Relaxed point defects in Rb2SnCdTe4 (I-42m)

Each is one defect in a periodic cell, named by the atoms that it adds and removes. Nearby atoms may have rearranged, and its site needn't be the most stable one. Unless it was free, the lattice is the bulk crystal's, which may come from another functional.

Sn in place of one Te atom (Cd6Rb12Sn7Te23, charge -2), loosely relaxed in r2SCAN+rVV10:
48
Lattice="-8.8081 8.8081 0 8.8081 8.8081 0 4.4041 4.4041 -11.0938" pbc="T T T"
Sn -4.315 13.229 -11.086
Cd 0.046 17.65 -11.077
Rb 4.236 8.872 -11.042
Sn -2.568 14.737 -9.498
Te 5.993 14.822 -9.441
Te -1.505 10.347 -9.259
Te 11.693 11.727 -9.275
Te 1.531 7.282 -9.168
Te 2.964 11.724 -9.223
Te 7.3 10.355 -9.105
Te 1.592 16.14 -9.099
Cd 4.321 4.65 -7.478
Sn -0.072 8.779 -7.417
Rb 4.418 8.78 -7.372
Rb 0.098 13.219 -7.404
Rb 8.857 13.264 -7.378
Cd 4.529 13.363 -7.419
Sn 0.014 17.625 -7.371
Rb 4.464 17.734 -7.402
Te 1.505 10.313 -5.674
Te -2.893 11.874 -5.709
Te 10.34 10.367 -5.629
Te -1.51 16.101 -5.613
Te 2.838 5.973 -5.453
Te -1.574 7.286 -5.541
Te 5.919 11.711 -5.521
Te 2.91 14.77 -5.514
Cd 0.037 8.797 -3.716
Rb 4.421 8.774 -3.707
Rb -4.473 8.971 -3.656
Sn -4.688 12.895 -3.672
Rb -0.063 13.183 -3.743
Sn 4.348 13.17 -3.74
Cd 0.025 17.606 -3.689
Rb 0.085 4.269 -3.618
Te -2.873 5.896 -2.054
Te -3.002 14.606 -2.055
Te 2.866 11.672 -1.896
Te 1.496 15.981 -1.881
Te 1.526 7.245 -1.796
Te 7.243 10.248 -1.818
Te -1.5 10.319 -1.798
Te 2.606 2.617 -1.073
Cd -4.353 4.396 -0.031
Rb -4.249 8.606 -0.044
Rb 4.469 8.71 -0.021
Sn 0.03 8.795 -0.014
Rb -0.087 13.295 -0.034

Sn in place of one Te atom (Cd6Rb12Sn7Te23, charge -1, atomic moments summing to 0.5 μB), relaxed in r2SCAN+rVV10:
48
Lattice="-8.8081 8.8081 0 8.8081 8.8081 0 4.4041 4.4041 -11.0938" pbc="T T T"
Cd 0.061 17.665 -11.061
Te 5.977 14.774 -9.454
Sn -2.688 14.916 -9.544
Te 11.72 11.723 -9.28
Te 1.507 7.31 -9.221
Te -1.498 10.316 -9.229
Te 2.95 11.746 -9.22
Te 7.306 10.349 -9.098
Te 1.548 16.108 -9.086
Cd 4.414 4.418 -7.397
Sn -0.016 8.795 -7.418
Rb 4.421 8.818 -7.381
Rb 0.018 13.235 -7.383
Cd 4.537 13.342 -7.406
Rb 8.874 13.259 -7.397
Rb 4.453 17.678 -7.397
Sn 8.807 8.806 -7.35
Te 1.533 10.334 -5.689
Te 2.933 5.951 -5.559
Te -1.511 7.296 -5.586
Te -2.854 11.744 -5.565
Te -1.508 16.099 -5.571
Te 1.551 19.157 -5.633
Te 5.941 11.711 -5.51
Te 2.911 14.751 -5.513
Sn 4.352 13.157 -3.75
Rb 0.119 4.304 -3.652
Cd 0.043 8.836 -3.721
Rb 4.408 8.768 -3.71
Rb -4.489 8.933 -3.656
Sn -4.693 12.919 -3.657
Rb -0.039 13.204 -3.714
Cd 0.032 17.637 -3.675
Te -2.884 5.915 -2.088
Te -2.998 14.61 -2.051
Te 2.868 11.676 -1.908
Te 1.511 7.277 -1.787
Te -1.518 10.315 -1.794
Te 7.22 10.281 -1.819
Te 1.488 16.014 -1.822
Te 2.627 2.626 -1.1
Cd -4.374 4.431 -0.069
Rb -0.193 4.523 -0.009
Rb -4.28 8.604 -0.014
Rb 4.462 8.703 -0.026
Sn -8.757 8.84 -0.018
Sn -0.006 8.797 -0.019
Rb -0.1 13.265 -0.026

Sn in place of one Rb atom (Cd6Rb11Sn7Te24, charge +1), relaxed in r2SCAN+rVV10:
48
Lattice="-8.8081 8.8081 0 8.8081 8.8081 0 4.4041 4.4041 -11.0938" pbc="T T T"
Cd 0.095 8.85 -11.08
Rb 0.031 13.092 -11.089
Sn 4.354 13.109 -11.049
Te 5.946 6.02 -9.445
Te 5.893 14.693 -9.383
Te 7.276 10.223 -9.327
Te 2.88 11.603 -9.268
Te 11.709 11.741 -9.301
Te 1.525 16.032 -9.165
Te 1.524 7.286 -9.148
Te -1.526 10.3 -9.148
Cd 4.343 4.503 -7.402
Sn -0.04 8.748 -7.383
Rb 4.377 8.826 -7.431
Rb -0.03 13.187 -7.376
Cd 4.376 13.217 -7.397
Rb 8.708 13.233 -7.435
Sn -0.077 17.496 -7.414
Rb 4.4 17.58 -7.41
Te 10.255 10.345 -5.796
Te -1.573 7.283 -5.56
Te 1.477 10.284 -5.63
Te 2.802 5.988 -5.5
Te 7.23 7.291 -5.542
Te -3.003 11.739 -5.468
Te 5.874 11.692 -5.468
Te 2.839 14.71 -5.473
Rb -0.034 4.407 -3.71
Sn 4.335 4.518 -3.736
Rb -4.446 8.802 -3.715
Cd 0.004 8.757 -3.683
Rb 4.359 8.886 -3.699
Cd 8.785 8.933 -3.729
Rb 0.006 13.132 -3.701
Sn 4.359 13.207 -3.689
Te -2.881 5.921 -1.983
Te 5.962 6.008 -2.043
Te 2.91 2.936 -1.816
Te -1.502 10.25 -1.753
Te 2.884 11.718 -1.848
Te 1.471 16.144 -1.83
Te 1.503 7.148 -1.68
Te 7.349 10.47 -1.738
Sn 0.885 4.278 -0.021
Sn 8.782 8.827 -0.046
Rb 4.448 8.865 -0.034
Rb 0.043 13.231 -0.007
Cd -4.091 13.253 -0.031

One Rb vacancy (Cd16Rb31Sn16Te64, charge -1), relaxed in r2SCAN+rVV10:
127
Lattice="-17.6163 0 0 0 -17.6163 0 -8.8081 -8.8081 14.7917" pbc="T T T"
Sn -0.006 -17.608 0.006
Rb -8.803 -13.218 0.009
Sn -17.615 -8.824 0.005
Rb -13.202 -8.784 0.005
Sn -8.811 -8.8 0.008
Rb -4.414 -8.785 0.002
Rb -17.614 -4.411 0.001
Rb -13.2 -0.007 0.001
Sn -8.809 -0.007 0.008
Rb -4.412 -0.008 0.007
Te -16.071 -16.12 1.746
Te -1.547 -10.31 1.747
Te -7.296 -16.109 1.783
Te -10.32 -10.315 1.784
Te -16.107 -7.282 1.774
Te -7.291 -7.285 1.781
Te -10.327 -1.521 1.782
Te -1.514 -1.528 1.779
Te -2.929 -14.769 1.903
Te -11.687 -14.717 1.944
Te -14.69 -11.658 1.891
Te -5.934 -11.708 1.93
Te -11.693 -5.916 1.942
Te -2.893 -5.918 1.932
Te -14.722 -2.895 1.927
Te -5.925 -2.896 1.934
Rb -17.619 -13.201 3.338
Cd -17.569 -17.612 3.669
Rb -13.216 -17.619 3.705
Cd -8.802 -17.625 3.711
Rb -4.406 -17.632 3.698
Sn -4.419 -13.257 3.677
Sn -13.204 -13.156 3.679
Rb -8.81 -13.201 3.712
Cd -17.656 -8.812 3.667
Rb -13.206 -8.81 3.7
Cd -8.804 -8.798 3.712
Rb -4.396 -8.823 3.702
Rb -17.619 -4.398 3.703
Sn -13.21 -4.397 3.711
Rb -8.811 -4.393 3.734
Sn -4.412 -4.413 3.71
Te -14.736 -14.698 5.422
Te -20.499 -11.722 5.423
Te -20.516 -20.507 5.477
Te -11.694 -20.498 5.483
Te -5.926 -14.747 5.486
Te -11.686 -11.672 5.483
Te -14.721 -5.914 5.486
Te -5.917 -5.93 5.49
Te -16.092 -19.134 5.633
Te -19.135 -16.115 5.579
Te -10.329 -16.113 5.629
Te -16.097 -10.312 5.585
Te -7.289 -10.316 5.638
Te -19.143 -7.293 5.626
Te -10.314 -7.287 5.646
Te -7.307 -19.143 5.654
Rb -17.617 -13.217 7.295
Cd -22.025 -22.012 7.42
Cd -13.191 -22.023 7.419
Sn -17.63 -17.607 7.376
Rb -13.222 -17.606 7.395
Sn -8.826 -17.621 7.423
Rb -4.41 -17.613 7.401
Cd -21.998 -13.205 7.372
Cd -13.222 -13.215 7.369
Rb -8.804 -13.222 7.397
Rb -22.016 -8.8 7.398
Sn -17.602 -8.81 7.374
Rb -13.211 -8.796 7.399
Sn -8.801 -8.805 7.424
Rb -17.611 -4.41 7.4
Rb -8.808 -22.027 7.51
Te -16.113 -16.084 9.143
Te -19.114 -10.337 9.144
Te -19.133 -19.123 9.163
Te -10.322 -19.124 9.216
Te -7.282 -16.097 9.162
Te -10.338 -10.333 9.166
Te -16.098 -7.292 9.158
Te -7.298 -7.3 9.21
Te -14.738 -20.495 9.31
Te -20.5 -14.731 9.312
Te -11.712 -14.727 9.311
Te -14.736 -11.699 9.305
Te -5.909 -11.705 9.308
Te -20.493 -5.939 9.313
Te -5.928 -20.543 9.375
Te -11.687 -5.889 9.376
Sn -22.004 -22.068 11.121
Rb -17.618 -22.011 11.083
Sn -13.225 -21.975 11.121
Rb -22.024 -17.637 11.099
Cd -17.606 -17.605 11.084
Rb -13.215 -17.617 11.09
Cd -8.751 -17.622 11.128
Sn -22.017 -13.218 11.086
Rb -17.624 -13.203 11.054
Sn -13.224 -13.21 11.084
Rb -8.812 -13.206 11.091
Rb -22.02 -8.831 11.087
Cd -17.612 -8.813 11.082
Rb -13.208 -8.811 11.1
Cd -8.852 -8.806 11.125
Rb -8.806 -22.022 11.457
Te -23.492 -23.572 12.9
Te -14.742 -23.527 12.863
Te -20.482 -20.507 12.852
Te -11.734 -20.461 12.89
Te -23.529 -14.729 12.864
Te -14.741 -14.721 12.86
Te -20.497 -11.701 12.855
Te -11.703 -11.7 12.856
Te -19.126 -24.923 13.016
Te -16.107 -19.123 13.022
Te -19.13 -16.095 13.017
Te -10.318 -16.103 13.019
Te -24.919 -10.335 13.024
Te -16.108 -10.335 13.021
Te -10.358 -24.931 13.051
Te -24.878 -19.127 13.055
Cd -22.018 -22.01 14.79
Cd -13.184 -22.017 14.79
Cd -22.01 -13.212 14.789
Rb -17.613 -13.219 14.79
Cd -13.208 -13.211 14.788
